Relaxed surfaces of YAgBr2Cl2 (Cmmm)

Miller indices refer to the conventional cell with roughly a = 9.8 Å, b = 8.6 Å, c = 4.1 Å. A slab's termination, or an adsorbate's site, needn't be the most stable one. Unless it was free, the lattice is the bulk crystal's, which may come from another functional.

A (100) slab (3 Ag, 6 Br, 6 Cl and 3 Y atoms), relaxed in r2SCAN:
18
Lattice="4.1429 0 0 0 8.6764 0 0 0 29.0147" pbc="T T F"
Br 2.071 0 7.617
Y 0 0 9.508
Cl 0 2.623 9.488
Cl 0 6.054 9.488
Ag 2.071 4.338 9.686
Br 2.071 0 11.46
Br 2.071 4.338 12.589
Ag 2.071 0 14.507
Cl 0 1.739 14.507
Y 0 4.338 14.507
Cl 0 6.937 14.507
Br 2.071 4.338 16.426
Br 2.071 0 17.554
Ag 2.071 4.338 19.329
Y 0 0 19.506
Cl 0 2.623 19.527
Cl 0 6.054 19.527
Br 2.071 0 21.397

A (110) slab (4 Ag, 8 Br, 8 Cl and 4 Y atoms), relaxed in r2SCAN with the first 10 atoms held:
24
Lattice="6.5686 0 0 0 8.2857 0 0 0 28.3298" pbc="T T F"
Br 2.284 2.071 12.179
Br 2.284 6.214 12.179
Cl 5.689 0 12.861
Cl 5.689 4.143 12.861
Ag 4.542 2.071 14.165
Ag 4.542 6.214 14.165
Cl 3.395 0 15.469
Cl 3.395 4.143 15.469
Br 0.231 2.071 16.151
Br 0.231 6.214 16.151
Cl 2.496 0.199 8.914
Cl 2.496 3.944 8.914
Ag 3.351 6.214 9.395
Br 6.072 6.214 9.492
Br 5.85 2.071 9.71
Y 0.824 0.062 10.869
Y 0.824 4.081 10.869
Y 1.691 4.205 17.461
Y 1.691 8.224 17.461
Br 3.234 6.214 18.62
Br 3.011 2.071 18.838
Ag 5.733 2.071 18.935
Cl 0.019 4.342 19.415
Cl 0.019 8.087 19.415
